Relaxed point defects in Ag5GeO4 (P21/c)

Each is one defect in a periodic cell, named by the atoms that it adds and removes. Nearby atoms may have rearranged, and its site needn't be the most stable one. Unless it was free, the lattice is the bulk crystal's, which may come from another functional.

One interstitial Ag atom (Ag41Ge8O32, charge -1), relaxed in r2SCAN:
81
Lattice="-6.1898 0 9.1359 6.6758 0 9.1607 -6.4328 9.8925 -0.0124" pbc="T T T"
Ag -4.795 6.271 1.08
O -1.655 3.459 1.381
O -0.053 0.615 2.043
Ge -3.172 3.806 2.24
Ge -6.503 8.734 2.327
O -3.182 5.549 2.642
O -5.007 8.405 3.228
Ag 1.512 1.379 3.466
Ag -1.564 1.332 3.593
O -3.231 2.856 3.755
Ag -1.371 6.094 3.941
Ag -5.048 6.231 4.014
Ag -4.94 3.737 5.171
Ag -1.233 3.727 5.274
O -3.202 7.066 5.326
Ag -7.378 8.509 5.401
Ag -4.042 9.092 5.387
O 1.66 1.325 5.827
O -1.302 1.505 5.9
Ag -6.343 5.806 6.433
Ag 0.068 5.919 6.394
O -3.097 4.408 6.527
Ge 0.177 1.091 6.797
Ge -3.151 6.171 6.859
O -6.328 9.233 7.143
Ag 3.454 1.066 7.345
Ag -3.015 1.062 7.381
O -8.086 6.51 7.77
O -4.608 6.505 7.817
O -1.676 6.582 7.763
Ag -4.648 3.578 8.018
Ag -1.648 3.56 8.123
Ag -7.616 3.935 8.223
O -6.226 1.946 8.257
O 0.241 2.024 8.305
Ag 1.271 4.066 8.256
Ag -10.925 8.678 8.431
Ag -8.137 8.741 8.481
Ag -4.497 8.74 8.497
Ag -1.724 8.733 8.641
Ag -4.412 1.214 9.728
Ag 2.011 1.31 9.673
Ag 4.841 1.322 9.716
Ag -0.748 5.692 9.734
Ag -1.612 1.211 9.835
Ag -5.57 5.562 9.779
O -6.231 7.818 9.945
O 0.108 7.86 9.95
Ag -8.181 6.387 10.051
Ag -3.22 6.957 10.166
O -4.422 3.49 10.439
O 2.046 3.494 10.437
O -1.451 3.479 10.458
Ag -9.524 8.896 10.877
O 0.174 0.622 11.202
Ag -3.03 9.435 11.227
Ge -2.94 3.821 11.383
Ge -6.188 8.743 11.455
O -2.948 5.544 11.804
Ag 0.322 4.071 11.9
Ag -6.118 3.919 12.011
O -7.701 8.41 12.371
O -4.738 8.4 12.416
O -1.287 8.401 12.453
Ag 1.669 1.441 12.606
Ag -1.819 0.836 12.817
O -2.909 2.838 12.878
Ag -1.15 6.09 13.117
Ag -4.788 6.17 13.099
Ag -1.046 3.676 14.374
Ag -4.617 3.75 14.424
O -2.956 6.951 14.522
Ag -7.216 8.471 14.549
Ag -3.768 8.978 14.617
O 1.91 1.196 14.968
O -1.036 1.468 14.959
Ge 0.395 1.008 15.904
O -2.845 4.261 15.874
Ge -2.891 6.04 16.047
O -6.156 9.166 16.299
O -4.361 6.403 16.999

One interstitial Ag atom (Ag41Ge8O32, charge +2, atomic moments summing to 1 μB), loosely relaxed in r2SCAN:
81
Lattice="-6.1898 0 9.1359 6.6758 0 9.1607 -6.4328 9.8925 -0.0124" pbc="T T T"
Ag -4.482 6.413 1.031
O -1.583 3.579 1.249
O 0.035 0.597 2.114
Ge -3.086 3.849 2.189
Ge -6.502 8.737 2.441
O -3.142 5.589 2.57
O -5.062 8.277 3.365
Ag -2.132 0.816 3.716
O -3.065 2.844 3.663
Ag -1.357 6.13 3.924
Ag -4.976 6.105 4.036
Ag -1.254 3.692 5.108
Ag -4.855 3.692 5.246
Ag -4.094 9.019 5.324
O -3.15 6.946 5.446
O 1.839 1.411 5.683
O -4.614 1.371 5.772
O -1.242 1.51 5.809
Ag -7.731 8.411 5.798
Ag -1.349 8.397 5.795
Ag -6.381 5.892 6.368
Ag 0.033 5.857 6.361
Ge 0.319 1.192 6.559
O -3.072 4.232 6.627
Ge -3.08 5.984 6.952
O -6.124 9.32 6.978
Ag 3.702 0.871 7.188
Ag -2.841 0.864 7.382
O -4.583 6.345 7.877
O -8.085 6.433 7.874
O -1.625 6.42 7.876
O 0.404 2.076 8.133
Ag -1.622 3.436 8.096
O -6.138 2.092 8.2
Ag -4.07 8.595 8.195
Ag -5.235 4.138 8.308
Ag 1.239 4.121 8.28
Ag -11.041 8.681 8.434
Ag -1.463 8.642 8.684
Ag -8.424 8.449 8.768
Ag 0.229 0.001 9.144
Ag 2.465 1.427 9.52
Ag -4.496 1.245 9.595
Ag 5.085 1.207 9.845
Ag -7.192 5.766 10.004
Ag -0.716 5.753 9.974
Ag -1.892 1.301 10.094
O -6.36 7.812 10.142
O 0.183 7.798 10.079
Ag -4.328 6.449 10.177
O 2.13 3.447 10.405
O -4.331 3.468 10.404
O -1.374 3.552 10.402
Ag -3.11 9.017 10.902
Ag -9.66 9.02 11.096
O 0.166 0.567 11.302
Ge -2.877 3.908 11.329
O -2.891 5.658 11.661
Ge -6.275 8.694 11.717
Ag -5.99 4.026 11.921
Ag 0.426 3.994 11.912
Ag -4.601 1.49 12.479
Ag 1.774 1.474 12.485
O -4.716 8.376 12.471
O -1.342 8.513 12.507
O -7.794 8.473 12.594
O -2.806 2.941 12.832
Ag -1.859 0.866 12.961
Ag -1.101 6.195 13.033
Ag -4.707 6.194 13.174
Ag -0.981 3.783 14.244
Ag -4.601 3.755 14.356
O -2.891 7.043 14.618
Ag -3.824 9.07 14.564
O -0.895 1.61 14.917
O -2.818 4.295 15.712
Ge 0.546 1.15 15.84
Ge -2.871 6.036 16.09
O -5.995 9.291 16.171
O -4.372 6.309 17.031
Ag -1.464 3.477 17.243

One interstitial Ge atom (Ag40Ge9O32, charge +2), loosely relaxed in r2SCAN:
81
Lattice="-6.1898 0 9.1359 6.6758 0 9.1607 -6.4328 9.8925 -0.0124" pbc="T T T"
O -1.417 3.411 1.223
Ag -4.893 6.335 1.243
O 0.015 0.692 2.008
Ge -2.91 3.873 2.05
O -2.694 5.7 2.149
Ge -6.553 8.85 2.375
O -5.054 8.391 3.227
Ag 1.414 1.402 3.576
O -3.004 3.116 3.665
Ag -2.119 1.026 3.755
Ag -1.387 6.101 4.04
Ag -5.137 6.319 4.114
Ag -4.814 3.742 4.956
Ag -1.213 3.727 5.302
O -3.295 7.041 5.349
Ag -4.099 9.111 5.382
Ag -7.108 8.327 5.522
O 1.665 1.331 5.897
O -1.282 1.542 5.894
Ag 0.036 5.973 6.436
Ag -6.343 5.644 6.52
O -3.155 4.431 6.585
Ge 0.161 1.158 6.848
Ge -3.213 6.198 6.915
Ag 3.533 1.05 7.336
Ag -3.06 1.242 7.32
O -6.384 9.328 7.33
Ag -4.699 3.456 7.744
O -1.727 6.58 7.8
O -4.657 6.533 7.919
O -6.141 1.893 8.136
Ag -1.685 3.643 8.148
O 0.234 2.145 8.33
Ag 1.151 4.125 8.276
O -8.135 6.031 8.323
Ag -8.342 8.998 8.35
Ag -11.043 8.709 8.465
Ag -4.499 8.835 8.461
Ag -1.757 8.707 8.662
Ag 2.088 1.399 9.649
Ag -5.858 5.148 9.649
Ag -4.388 1.304 9.708
Ag 4.877 1.226 9.836
Ag -1.602 1.334 9.865
Ag -0.898 5.84 9.931
Ge -8.393 6.93 9.944
Ag -3.584 6.719 10.036
O 0.015 7.873 10.046
O -6.603 7.273 10.334
O 2.207 3.638 10.399
O -4.4 3.521 10.452
O -1.431 3.684 10.47
Ag -9.605 9.001 10.845
O 0.259 0.398 10.886
Ag -3.148 9.222 11.07
Ge -2.946 3.891 11.409
Ge -6.277 8.637 11.523
Ag 0.429 4.122 11.823
O -3.009 5.623 11.852
Ag -6.064 3.855 12.115
O -4.779 8.272 12.377
Ag 1.555 1.37 12.518
O -7.791 8.577 12.47
O -1.31 8.643 12.587
Ag -1.924 0.872 12.773
O -2.846 2.886 12.877
Ag -1.192 6.145 13.102
Ag -4.779 6.16 13.222
Ag -0.964 3.662 14.212
Ag -4.588 3.753 14.49
Ag -7.405 8.458 14.659
Ag -3.621 8.937 14.671
O 1.907 1.105 14.773
O -1.012 1.463 14.896
O -2.577 7.053 14.903
Ge 0.429 0.933 15.782
O -2.757 4.241 15.788
Ge -2.84 5.946 16.253
O -6.157 9.129 16.291
Ag -1.11 3.474 17.128
O -4.36 6.278 17.117

One interstitial Ge atom (Ag40Ge9O32, charge +4), relaxed in r2SCAN:
81
Lattice="-6.1898 0 9.1359 6.6758 0 9.1607 -6.4328 9.8925 -0.0124" pbc="T T T"
O -1.876 3.649 0.812
Ag -4.818 6.384 1.134
O -0.029 0.638 1.961
Ge -3.052 3.985 2.214
O -3.056 5.733 2.408
Ge -6.481 8.795 2.387
O -5 8.417 3.287
O -2.964 2.947 3.598
Ag 1.042 1.482 3.678
Ag -2.232 0.828 3.883
Ag -4.912 6.189 3.927
Ag -1.287 6.233 3.864
Ag -1.147 3.765 5.124
Ag -4.802 3.8 5.237
O -3.128 7.035 5.358
Ag -4.205 9.003 5.423
Ag -7.836 8.493 5.627
O 1.686 1.329 5.835
O -4.637 1.473 5.786
O -1.252 1.598 5.886
Ag -6.281 6.196 6.246
Ag 0.053 6.071 6.312
O -2.958 4.299 6.491
Ge 0.18 1.105 6.808
Ge -3.06 6.044 6.852
O -6.29 9.227 7.091
Ag 3.541 0.914 7.245
Ag -2.91 0.78 7.266
Ag -6.915 3.898 7.499
O -4.572 6.285 7.785
O -1.627 6.486 7.811
O -7.966 6.256 7.903
O -6.057 1.985 8.284
O 0.295 2.058 8.307
Ag -2.101 3.434 8.291
Ag 0.588 4.266 8.325
Ag -4.417 8.556 8.339
Ag -10.844 8.588 8.44
Ag -8.034 8.527 8.574
Ag -1.588 8.623 8.557
Ge 3.46 3.014 8.804
Ag -4.701 4.372 8.907
Ag -4.3 1.12 9.642
Ag 1.968 1.11 9.587
Ag 5.065 1.199 9.724
Ag -1.511 1.057 9.804
Ag -7.103 5.882 10.037
O -6.076 7.883 10.02
O 0.152 7.87 10.015
O 2.278 3.582 10.148
Ag -1.188 6.025 10.075
O -1.431 3.315 10.425
Ag -4.279 6.592 10.457
O -4.37 3.173 10.673
Ag -9.483 8.837 10.903
Ag -2.992 9.075 10.962
O 0.442 0.669 11.09
Ge -2.841 3.678 11.461
Ge -6.118 8.831 11.543
Ag 0.423 4.141 11.643
O -2.835 5.464 11.648
Ag -5.944 4.139 11.959
O -7.652 8.609 12.418
O -4.654 8.399 12.461
O -1.308 8.489 12.482
Ag 1.431 1.447 12.847
Ag -2.036 0.791 12.896
O -2.782 2.873 13.038
Ag -1.066 6.09 13.078
Ag -4.626 6.167 13.245
Ag -0.812 3.518 14.007
Ag -4.542 3.719 14.505
O -2.813 6.54 14.657
Ag -4.015 8.701 14.668
Ag -7.57 8.555 14.818
O -0.923 1.502 15.043
Ge 0.582 1.08 15.908
O -5.885 9.195 16.133
Ge -2.835 5.869 16.301
O -2.835 3.996 16.424
O -4.386 6.234 17.085

One interstitial Ge atom (Ag40Ge9O32, charge -2), loosely relaxed in r2SCAN:
81
Lattice="-6.1898 0 9.1359 6.6758 0 9.1607 -6.4328 9.8925 -0.0124" pbc="T T T"
Ge -3.051 4.111 2.02
O 0.065 0.662 2.086
Ge -6.423 8.779 2.294
O -3.085 5.825 2.443
O -4.947 8.368 3.205
O -3.037 3.082 3.506
Ag 1.349 1.412 3.738
Ag -1.297 6.199 3.833
Ag -4.972 6.203 4.027
Ag -1.363 0.87 4.339
Ag -1.201 3.83 5.119
Ag -4.844 3.735 5.205
O -3.189 6.965 5.387
Ag -4.331 8.999 5.382
Ag -7.387 8.3 5.545
O -4.676 1.569 6.014
O 1.768 1.616 5.997
O -1.136 1.901 6.31
Ag 0.047 6.079 6.302
Ag -6.397 5.707 6.388
O -3.025 4.27 6.509
Ge -3.103 6.019 6.882
Ge 0.354 1.256 7.023
O -6.174 9.369 7.121
Ag 3.532 0.827 7.299
Ag -2.931 0.882 7.337
O -1.635 6.4 7.808
O -8.052 6.455 7.786
O -4.596 6.218 7.854
Ag -1.924 3.529 8.272
Ag -5.121 3.915 8.293
Ag 1.025 4.203 8.256
O -6.293 1.918 8.377
Ag -10.813 8.633 8.354
Ag -4.385 8.673 8.433
Ag -8.023 8.626 8.482
Ag -1.552 8.673 8.481
O 0.481 2.085 8.573
Ag -4.34 1.121 9.717
Ag -1.553 1.12 9.785
Ag 2.154 1.3 9.887
Ag -6.957 5.799 9.884
O -6.19 7.829 9.86
O 0.235 7.944 9.875
Ag 4.882 1.23 9.979
Ag -1.044 5.955 10.018
Ag -4.062 6.298 10.053
Ag 1.819 6.327 10.236
O -7.729 3.747 10.286
O 2.147 3.709 10.302
O -1.409 3.441 10.428
O -4.355 3.311 10.476
Ag -9.453 8.762 10.82
Ag -2.937 8.814 10.819
O 0.191 0.574 11.089
Ge -2.885 3.701 11.393
Ge -6.168 8.724 11.403
Ag 0.446 4.15 11.782
O -2.93 5.451 11.754
Ag -5.984 3.997 11.934
Ge 3.185 1.271 12.247
O -4.693 8.295 12.28
O -1.212 8.274 12.321
O -7.656 8.428 12.355
Ag -2.069 0.647 12.861
O -2.805 2.749 12.887
Ag 0.728 1.593 12.993
Ag -1.095 6.089 13.032
Ag -4.702 6.211 13.144
Ag -3.46 9.268 14.133
Ag -0.985 3.621 14.179
Ag -4.629 3.828 14.437
O -2.889 7.036 14.537
Ag -7.624 8.561 14.752
O -0.894 1.419 14.959
O -2.755 4.313 15.66
Ge 0.52 1.024 15.992
Ge -2.842 6.06 16.021
O -5.89 9.148 16.134
O -4.346 6.292 16.959
Ag -1.354 3.427 17.106

One interstitial Ge atom (Ag40Ge9O32, charge +3, atomic moments summing to 0.8 μB), relaxed in r2SCAN:
81
Lattice="-6.1898 0 9.1359 6.6758 0 9.1607 -6.4328 9.8925 -0.0124" pbc="T T T"
O -1.865 3.683 0.806
Ag -4.838 6.372 1.122
O 0.001 0.66 2.008
Ge -3.046 4.014 2.198
O -3.057 5.758 2.421
Ge -6.483 8.806 2.383
O -5.007 8.381 3.275
O -2.969 2.963 3.578
Ag 1.066 1.433 3.74
Ag -2.214 0.85 3.847
Ag -1.279 6.225 3.845
Ag -4.909 6.174 3.934
Ag -1.163 3.766 5.125
Ag -4.82 3.784 5.226
O -3.114 6.996 5.353
Ag -4.265 8.983 5.411
Ag -7.808 8.506 5.628
Ag -1.42 8.542 5.694
O -4.647 1.465 5.798
O 1.687 1.42 5.879
O -1.259 1.589 5.892
Ag -6.303 6.155 6.247
Ag 0.063 6.081 6.286
O -2.986 4.258 6.492
Ge 0.181 1.128 6.823
Ge -3.056 6.009 6.842
O -6.262 9.246 7.08
Ag -2.917 0.787 7.277
Ag 3.541 0.854 7.272
Ag -6.893 3.862 7.529
O -4.573 6.266 7.767
O -1.61 6.407 7.799
O -7.967 6.345 7.894
O -6.069 1.927 8.298
O 0.259 2.061 8.335
Ag -2.071 3.397 8.278
Ag 0.626 4.258 8.279
Ag -4.41 8.549 8.345
Ag -10.857 8.599 8.443
Ag -8.038 8.571 8.583
Ag -1.625 8.558 8.569
Ge 3.461 3.047 8.769
Ag -4.661 4.37 8.901
Ag 1.983 1.09 9.595
Ag -4.303 1.121 9.658
Ag 5.036 1.145 9.725
Ag -1.521 1.078 9.842
Ag -7.066 5.852 10.008
Ag -1.114 5.943 10.045
O -6.136 7.897 10.012
O 0.134 7.889 10.009
O 2.278 3.641 10.138
O -1.414 3.353 10.449
Ag -4.273 6.607 10.423
O -4.35 3.183 10.666
Ag -9.488 8.833 10.909
Ag -3 9.052 10.953
O 0.413 0.685 11.124
Ge -2.836 3.699 11.475
Ge -6.145 8.838 11.537
Ag 0.452 4.095 11.697
O -2.837 5.482 11.66
Ag -5.946 4.105 11.962
O -4.679 8.391 12.446
O -7.669 8.609 12.428
O -1.302 8.501 12.488
Ag -2.061 0.786 12.929
Ag 1.46 1.413 12.856
O -2.786 2.882 13.046
Ag -1.06 6.106 13.057
Ag -4.623 6.169 13.22
Ag -0.846 3.551 14.05
Ag -4.553 3.747 14.511
O -2.811 6.612 14.643
Ag -3.99 8.729 14.645
O -0.934 1.503 15.047
Ge 0.563 1.052 15.908
O -5.885 9.165 16.096
Ge -2.824 5.925 16.282
O -2.783 4.073 16.385
O -4.383 6.264 17.067

One interstitial Ge atom (Ag40Ge9O32, charge -1, atomic moments summing to 0.7 μB), loosely relaxed in r2SCAN:
81
Lattice="-6.1898 0 9.1359 6.6758 0 9.1607 -6.4328 9.8925 -0.0124" pbc="T T T"
Ge -3.052 4.106 2.023
O 0.038 0.651 2.107
Ge -6.417 8.764 2.306
O -3.093 5.817 2.458
O -4.943 8.371 3.22
O -3.033 3.059 3.506
Ag 1.352 1.418 3.711
Ag -1.298 6.205 3.833
Ag -4.968 6.207 4.028
Ag -1.353 0.846 4.312
Ag -1.195 3.838 5.127
Ag -4.846 3.752 5.205
O -3.182 6.999 5.391
Ag -4.308 9.012 5.401
Ag -7.43 8.303 5.578
O -4.706 1.569 5.962
O 1.763 1.571 5.964
O -1.139 1.881 6.276
Ag 0.055 6.064 6.304
Ag -6.397 5.719 6.395
O -3.026 4.289 6.507
Ge -3.099 6.038 6.88
Ge 0.348 1.241 7.003
O -6.175 9.352 7.112
Ag 3.534 0.849 7.318
Ag -2.939 0.879 7.314
O -1.63 6.424 7.801
O -8.052 6.461 7.786
O -4.593 6.244 7.851
Ag -1.933 3.532 8.267
Ag -5.114 3.938 8.31
Ag 1.033 4.192 8.252
O -6.266 1.937 8.374
Ag -10.821 8.628 8.357
Ag -4.39 8.678 8.443
Ag -8.03 8.629 8.492
Ag -1.556 8.673 8.491
O 0.482 2.073 8.55
Ag -4.338 1.124 9.714
Ag -1.547 1.127 9.785
Ag 4.886 1.23 9.947
Ag 2.164 1.3 9.864
Ag -6.969 5.81 9.89
O -6.202 7.848 9.868
O 0.234 7.933 9.889
Ag -1.042 5.939 10.003
Ag -4.067 6.272 10.045
Ag 1.822 6.316 10.234
O -7.729 3.739 10.295
O 2.141 3.699 10.315
O -1.408 3.436 10.424
O -4.357 3.295 10.49
Ag -9.462 8.758 10.817
Ag -2.941 8.787 10.824
O 0.209 0.598 11.112
Ge -2.882 3.696 11.395
Ge -6.172 8.738 11.409
O -2.927 5.449 11.746
Ag 0.442 4.137 11.788
Ag -5.986 4.011 11.934
Ge 3.191 1.272 12.226
O -4.702 8.299 12.289
O -1.208 8.279 12.345
O -7.665 8.458 12.362
Ag -2.067 0.649 12.845
O -2.795 2.74 12.891
Ag 0.745 1.563 13.015
Ag -1.097 6.085 13.038
Ag -4.7 6.207 13.143
Ag -3.451 9.258 14.107
Ag -0.988 3.622 14.183
Ag -4.616 3.818 14.433
O -2.889 7.035 14.54
Ag -7.589 8.543 14.758
O -0.91 1.425 14.967
O -2.753 4.31 15.664
Ge 0.51 1.039 15.992
Ge -2.844 6.058 16.026
O -5.901 9.163 16.146
O -4.349 6.292 16.962
Ag -1.343 3.45 17.116

One interstitial O atom (Ag40Ge8O33, charge +2), relaxed in r2SCAN:
81
Lattice="-6.1898 0 9.1359 6.6758 0 9.1607 -6.4328 9.8925 -0.0124" pbc="T T T"
Ag -4.702 6.368 1.125
O -1.659 3.589 1.243
O 0.095 0.688 1.987
Ge -3.149 3.804 2.251
Ge -6.441 8.843 2.404
O -3.175 5.577 2.507
O -4.977 8.455 3.332
Ag 1.521 1.413 3.496
Ag -2.177 0.911 3.76
O -3.025 2.946 3.801
Ag -1.409 6.108 3.883
Ag -5.013 6.265 4.042
Ag -1.2 3.711 5.16
Ag -4.819 3.796 5.226
O -3.172 7.007 5.374
Ag -3.945 9.031 5.474
Ag -7.777 8.457 5.723
O 1.779 1.268 5.822
O -4.71 1.431 5.862
O -1.189 1.531 5.882
Ag -6.445 5.917 6.381
Ag 0.004 5.904 6.388
O -3.012 4.324 6.578
Ge 0.271 1.052 6.773
Ge -3.1 6.085 6.887
O -6.247 9.202 7.121
Ag -2.861 0.849 7.306
Ag 3.543 1.069 7.329
O -4.609 6.31 7.841
O -1.68 6.57 7.841
O -8.133 6.432 7.865
O 0.45 1.977 8.304
Ag -2.012 3.539 8.31
Ag -5.272 4.065 8.273
O -6.135 2.003 8.358
Ag 1.065 4.142 8.367
Ag -4.476 8.632 8.431
Ag -10.877 8.648 8.455
Ag -1.604 8.693 8.54
Ag -8.087 8.597 8.633
Ag 2.028 1.285 9.585
Ag 5.192 1.299 9.641
Ag -4.215 1.214 9.671
Ag -1.451 1.167 9.813
O -6.241 7.754 9.923
Ag -7.191 5.773 10.048
Ag -0.9 5.868 9.998
Ag -4.157 6.136 10.009
O 0.142 7.861 10.069
O -1.37 3.553 10.424
O -4.317 3.381 10.451
O 2.043 3.403 10.508
O 3.62 0.87 10.828
Ag -3.022 8.476 10.89
Ag -9.501 8.923 10.96
O 0.367 0.563 11.089
Ge -2.863 3.784 11.403
Ge -6.156 8.699 11.424
O -2.973 5.544 11.752
Ag -6.012 3.917 11.931
Ag 0.424 4.118 11.924
O -4.73 8.238 12.371
O -7.654 8.483 12.393
O -1.258 8.643 12.53
Ag 1.31 1.433 12.848
Ag -1.787 0.814 12.898
O -2.764 2.825 12.894
Ag -1.148 6.221 13.042
Ag -4.792 6.114 13.185
Ag -0.961 3.749 14.262
Ag -4.622 3.688 14.438
Ag -7.042 8.491 14.533
Ag -3.932 9.075 14.451
O -2.962 7.05 14.579
O -0.971 1.592 15.056
O -2.796 4.327 15.636
Ge 0.478 1.123 15.956
Ge -2.912 6.07 16.069
O -6.021 9.261 16.287
O -4.409 6.284 17.032
Ag -1.897 3.672 17.458

One interstitial O atom (Ag40Ge8O33, charge +4), loosely relaxed in r2SCAN:
81
Lattice="-6.1898 0 9.1359 6.6758 0 9.1607 -6.4328 9.8925 -0.0124" pbc="T T T"
Ag -4.584 6.413 1.077
O -1.574 3.692 1.303
O 0.022 0.611 2.076
Ge -3.104 3.857 2.233
Ge -6.485 8.748 2.453
O -3.2 5.615 2.566
O -4.978 8.372 3.308
Ag -2.28 0.842 3.722
O -3.021 2.907 3.742
Ag -1.408 6.157 3.887
Ag -5.011 6.181 4.056
Ag -1.226 3.677 5.09
Ag -4.794 3.764 5.256
Ag -4.113 9.033 5.308
O -3.154 7.072 5.352
O 1.696 1.296 5.654
O -1.271 1.469 5.764
O -4.741 1.4 5.856
Ag -7.827 8.347 5.852
Ag -6.376 5.823 6.441
Ag 0.021 5.833 6.389
Ge 0.214 1.078 6.655
O -3.137 4.412 6.746
Ge -3.085 6.192 6.902
O -6.202 9.219 6.993
Ag 3.467 0.656 7.104
Ag -2.862 0.83 7.267
O -1.607 6.624 7.788
Ag -1.518 3.475 7.891
O -8.091 6.434 7.872
O -4.547 6.564 7.886
O 0.262 2.061 8.155
Ag -4.999 4.089 8.335
O -6.11 2.109 8.353
Ag 1.285 4.074 8.365
Ag -10.893 8.68 8.448
Ag -4.58 8.753 8.543
Ag -8.111 8.608 8.667
Ag -1.542 8.681 8.684
O 3.665 1.875 8.835
Ag -4.258 1.27 9.585
Ag -1.492 1.245 9.782
Ag 2.036 1.254 9.826
Ag -0.756 5.762 9.914
Ag -3.898 6.293 9.947
O -6.293 7.851 9.931
Ag 5.171 1.212 10.018
Ag -7.129 5.826 10.035
O 0.133 7.802 10.102
O -1.355 3.618 10.366
O -4.313 3.365 10.498
O 2.062 3.392 10.542
O 0.445 0.638 11.044
Ag -3.019 8.847 10.994
Ag -9.534 9.05 10.969
Ge -2.823 3.849 11.357
Ge -6.161 8.769 11.446
O -2.977 5.597 11.748
Ag 0.415 4.048 11.944
Ag -5.983 4.053 11.928
O -4.72 8.297 12.359
O -7.651 8.668 12.424
Ag -4.611 1.529 12.464
O -1.303 8.567 12.58
Ag -1.772 0.917 12.857
Ag 1.34 1.418 12.883
O -2.731 2.89 12.867
Ag -1.134 6.174 13.081
Ag -4.752 6.177 13.199
Ag -0.97 3.725 14.28
Ag -4.581 3.721 14.418
Ag -4.008 9.022 14.536
O -2.939 7.032 14.621
Ag -7.216 8.501 14.658
O -0.996 1.594 15.08
O -2.843 4.298 15.76
Ge 0.459 1.16 16.006
Ge -2.906 6.045 16.121
O -6.05 9.3 16.35
O -4.402 6.335 17.058
Ag -1.255 3.638 17.19

One interstitial O atom (Ag40Ge8O33, charge -2), loosely relaxed in r2SCAN:
81
Lattice="-6.1898 0 9.1359 6.6758 0 9.1607 -6.4328 9.8925 -0.0124" pbc="T T T"
Ag -4.185 6.277 0.839
O -1.649 3.378 1.385
O 0.09 0.635 2.013
Ge -3.13 3.742 2.309
Ge -6.415 8.777 2.327
O -3.207 5.506 2.597
O -4.959 8.341 3.247
Ag 1.542 1.429 3.471
Ag -2.281 0.765 3.702
O -3.062 2.847 3.838
Ag -4.985 6.177 3.94
Ag -1.436 6.113 4.05
Ag -1.239 3.623 5.145
Ag -4.85 3.798 5.263
O -3.134 6.951 5.439
Ag -4.02 9.034 5.358
Ag -7.879 8.501 5.636
O -1.218 1.411 5.793
O 1.784 1.432 5.818
O -4.762 1.543 5.929
Ag -6.359 5.994 6.264
Ag 0.02 5.725 6.484
Ge 0.271 1.029 6.687
O -3.093 4.254 6.696
O -6.117 9.148 6.81
Ge -3.1 6.018 6.956
Ag -2.922 0.941 7.263
Ag 3.497 0.982 7.416
O -8.071 6.526 7.685
O -4.631 6.339 7.829
O -1.653 6.439 7.896
Ag -1.502 3.461 8.026
O 0.266 1.923 8.238
Ag -5.365 4.171 8.322
O -6.156 2.093 8.405
Ag 1.377 3.947 8.383
Ag -4.398 8.705 8.365
Ag -10.902 8.735 8.486
Ag -8.13 8.736 8.504
Ag -1.625 8.621 8.557
O -6.249 8.466 9.639
Ag -4.254 1.308 9.653
Ag -7.335 6.08 9.669
Ag 2.061 1.135 9.802
Ag 4.903 1.126 9.866
Ag -1.439 1.195 9.853
Ag -0.556 5.771 9.999
O 0.214 7.834 9.972
Ag -4.312 6.374 10.082
O -4.284 3.467 10.409
O -1.324 3.657 10.393
O 2.088 3.331 10.531
Ag -3.051 8.836 10.887
Ag -9.483 9 10.923
O 0.312 0.629 11.29
Ge -2.834 3.913 11.331
Ge -6.203 8.594 11.429
O -6.288 6.626 11.453
O -2.921 5.651 11.697
Ag -6.024 3.958 11.911
Ag 0.417 3.897 11.996
O -4.678 8.482 12.399
O -1.249 8.514 12.409
O -7.739 8.68 12.434
Ag -1.773 0.962 12.804
O -2.769 2.949 12.839
Ag 1.323 1.277 12.995
Ag -1.092 6.162 12.979
Ag -4.778 6.18 13.225
Ag -0.99 3.763 14.326
Ag -4.631 3.716 14.407
O -2.93 6.974 14.503
Ag -4.102 8.959 14.578
Ag -7.315 8.53 14.659
O -1.03 1.617 15.126
O -2.805 4.277 15.792
Ge 0.431 1.204 16.038
Ge -2.889 6.047 16.01
O -5.989 9.316 16.252
O -4.33 6.401 17.004
Ag -1.681 3.628 17.552

One interstitial O atom (Ag40Ge8O33, charge +3, atomic moments summing to 1 μB), relaxed in r2SCAN:
81
Lattice="-6.1898 0 9.1359 6.6758 0 9.1607 -6.4328 9.8925 -0.0124" pbc="T T T"
Ag -4.707 6.373 1.136
O -1.653 3.609 1.231
O 0.085 0.694 2.011
Ge -3.152 3.799 2.243
Ge -6.453 8.846 2.423
O -3.178 5.568 2.516
O -4.989 8.449 3.352
Ag 1.551 1.406 3.476
Ag -2.192 0.905 3.734
O -3.017 2.923 3.786
Ag -1.418 6.108 3.892
Ag -5.015 6.262 4.048
Ag -1.199 3.712 5.167
Ag -4.812 3.794 5.218
O -3.177 7.018 5.374
Ag -3.942 9.034 5.495
O 1.776 1.255 5.808
O -1.201 1.512 5.832
Ag -7.816 8.42 5.778
O -4.709 1.435 5.863
Ag -6.441 5.914 6.392
Ag 0.008 5.919 6.376
O -3.003 4.33 6.572
Ge 0.255 1.045 6.742
Ge -3.087 6.091 6.884
O -6.252 9.194 7.092
Ag -2.857 0.835 7.303
Ag 3.529 1.119 7.323
O -1.668 6.588 7.832
O -4.591 6.306 7.858
O -8.138 6.399 7.887
O 0.433 1.97 8.276
Ag -2.037 3.548 8.326
Ag -5.26 4.062 8.258
Ag 1.054 4.132 8.339
O -6.129 2.009 8.365
Ag -4.504 8.625 8.423
Ag -10.885 8.649 8.464
Ag -1.605 8.706 8.541
Ag -8.096 8.574 8.657
Ag 2.009 1.281 9.578
Ag 5.2 1.316 9.643
Ag -4.219 1.222 9.668
Ag -1.46 1.158 9.812
O -6.248 7.747 9.927
Ag -0.89 5.86 9.976
Ag -4.062 6.115 9.98
Ag -7.168 5.775 10.092
O 0.132 7.865 10.089
O -1.369 3.539 10.428
O -4.312 3.398 10.451
O 2.05 3.397 10.486
O 3.624 0.877 10.826
Ag -3.04 8.502 10.867
Ag -9.514 8.939 10.983
O 0.364 0.561 11.088
Ge -2.855 3.782 11.411
Ge -6.157 8.697 11.424
O -2.965 5.547 11.76
Ag -6.006 3.893 11.942
Ag 0.432 4.115 11.909
O -4.719 8.24 12.36
O -7.649 8.473 12.401
O -1.276 8.67 12.554
Ag -1.764 0.818 12.912
Ag 1.294 1.425 12.857
O -2.767 2.825 12.904
Ag -1.14 6.23 13.037
Ag -4.794 6.111 13.174
Ag -0.956 3.758 14.252
Ag -4.619 3.687 14.441
Ag -3.958 9.065 14.445
Ag -7.016 8.514 14.517
O -2.953 7.047 14.59
O -0.969 1.615 15.064
O -2.797 4.318 15.637
Ge 0.479 1.133 15.96
Ge -2.92 6.061 16.079
O -6.037 9.269 16.295
O -4.418 6.28 17.036
Ag -1.859 3.691 17.447
